Relaxed structures from a DFT study of interstitial H in Sc2O3 (Ia-3)

They can include metastable forms and reference structures, such as a clean host or a free molecule. Learned potentials proposed many of the starting structures, and made any amorphous part.

A periodic cell (HO96Sc64, charge -1), relaxed in r2SCAN:
161
Lattice="0 9.8338 9.8338 -9.8338 -9.8338 0 0 -9.8338 9.8338" pbc="T T T"
O -1.515 -1.177 1.06
O -3.851 -3.393 1.171
O -6.088 -5.978 1.521
Sc -2.436 -2.453 2.44
Sc -0.349 -0.023 2.436
Sc -7.381 -7.377 2.459
Sc -4.56 -4.912 2.461
O -8.664 -8.773 3.386
O -6.08 -3.845 3.394
O -3.747 -1.07 3.398
O -5.985 -8.308 3.743
O -3.846 -6.437 3.746
O -1.065 -1.524 3.749
O -8.316 -6.09 3.844
O -1.519 1.164 3.846
O -3.395 -3.749 3.852
Sc -4.924 -2.463 4.579
Sc -0.007 2.461 4.576
Sc -7.378 -9.483 4.91
Sc -2.455 -5.27 4.917
Sc -7.366 -4.57 4.907
Sc -2.461 -0.351 4.913
Sc -4.913 -7.376 5.263
Sc -0.002 -2.46 5.28
O -8.314 -11.009 5.985
O -3.392 -8.659 5.984
O -6.424 -6.099 5.972
O -1.52 -3.75 5.987
O -3.398 1.17 5.987
O -8.766 -8.339 6.075
O -1.062 -6.438 6.087
O -6 -3.408 6.102
O -3.852 -1.519 6.089
O -1.061 3.403 6.094
O -8.673 -3.873 6.343
O -6.076 -8.786 6.415
O -3.741 -5.983 6.432
O -1.172 -1.066 6.436
O -8.666 -13.687 6.451
Sc -7.379 -12.295 7.378
Sc -9.48 -9.842 7.372
Sc -4.567 -9.826 7.378
Sc -7.361 -7.407 7.368
Sc -2.46 -7.376 7.38
Sc -5.256 -4.917 7.373
Sc -0.355 -4.918 7.379
Sc -2.458 -2.457 7.377
Sc -4.579 -0.006 7.38
Sc -2.441 2.482 7.37
Sc -7.476 -2.559 7.476
Sc -0.286 5.007 7.483
O -8.681 -6.126 8.24
O -8.668 -15.813 8.313
O -6.093 -10.901 8.314
O -1.174 -8.761 8.315
O -3.721 -3.851 8.309
O -6.103 -1.083 8.325
O -1.171 1.067 8.31
O -8.771 -11.368 8.665
O -3.857 -8.303 8.663
O -6.005 -6.43 8.656
O -1.063 -3.397 8.667
O -8.791 -1.426 8.672
O -3.852 1.523 8.666
O -1.21 6.51 8.681
O -6.451 -13.582 8.771
O -3.423 -10.992 8.765
O -8.311 -8.707 8.764
O -1.52 -6.083 8.769
H -8.769 -3.852 8.769
O -6.344 -3.755 8.79
O -3.395 -1.162 8.762
O -1.505 3.772 8.786
Sc -4.926 -12.289 9.479
Sc -9.831 -7.396 9.466
Sc -0.003 -7.376 9.481
Sc -4.908 -2.448 9.488
Sc -7.484 -5.202 9.744
Sc -7.38 -15.106 9.835
Sc -7.378 -10.196 9.836
Sc -2.457 -9.493 9.84
Sc -2.459 -4.564 9.836
Sc -7.373 -0.338 9.835
Sc -2.462 0.357 9.829
Sc -2.479 5.285 9.83
Sc -9.745 -2.566 10.119
Sc -4.94 -7.353 10.182
Sc -0.002 -2.461 10.189
Sc -4.917 2.462 10.187
O -8.314 -13.584 10.896
O -6.441 -8.666 10.898
O -3.4 -6.084 10.901
O -1.522 -1.17 10.895
O -6.432 1.177 10.901
O -3.405 3.75 10.904
O -8.769 -16.27 11
O -5.984 -11.352 11.005
O -1.067 -8.316 11.001
O -8.786 -6.421 10.979
O -8.241 -3.763 11.043
O -3.845 -3.398 11.008
O -5.973 -1.506 11.016
O -1.07 1.513 11.001
O -6.094 -5.977 11.349
O -8.656 -1.088 11.347
O -1.146 5.965 11.339
O -8.667 -10.904 11.353
O -3.753 -8.763 11.352
O -1.167 -3.852 11.353
O -3.746 1.072 11.354
Sc -9.481 -14.752 12.292
Sc -7.375 -12.294 12.291
Sc -5.269 -9.83 12.294
Sc -7.371 -7.357 12.269
Sc -2.461 -7.377 12.294
Sc -9.467 -4.913 12.313
Sc -4.576 -4.923 12.29
Sc -2.46 -2.463 12.294
Sc -7.369 -2.443 12.325
Sc -5.264 0.004 12.294
Sc -0.354 0.001 12.289
Sc -2.453 2.465 12.286
O -8.667 -8.768 13.228
O -1.168 -5.984 13.233
O -3.743 -1.067 13.225
O -1.168 3.847 13.239
O -6.076 -3.848 13.256
O -8.768 -13.226 13.555
O -5.988 -8.314 13.581
O -3.847 -6.435 13.586
O -8.764 -3.393 13.624
O -1.067 -1.515 13.574
O -6.437 -11.005 13.685
O -8.311 -6.088 13.684
O -3.387 -3.746 13.69
O -6.416 -1.159 13.703
O -1.521 1.171 13.68
Sc -9.83 -7.378 14.394
Sc -4.91 -2.461 14.4
Sc -2.461 -0.346 14.747
Sc -7.38 -9.495 14.757
Sc -2.436 -5.265 14.774
Sc -7.373 -4.562 14.759
Sc -4.914 -7.377 15.102
Sc -0.001 -2.456 15.089
O -8.326 -11.019 15.834
O -6.436 -6.088 15.817
O -1.513 -3.738 15.839
O -8.763 -8.31 15.913
O -5.985 -3.397 15.926
O -3.87 -1.498 15.909
O -6.089 -8.768 16.27
O -3.75 -5.981 16.275
O -1.182 -1.055 16.257
Sc -9.488 -9.824 17.199
Sc -7.378 -7.374 17.208
Sc -5.28 -4.918 17.211
Sc -2.491 -2.451 17.194
O -3.79 -3.846 18.144
O -5.988 -6.436 18.501
O -8.31 -8.637 18.602
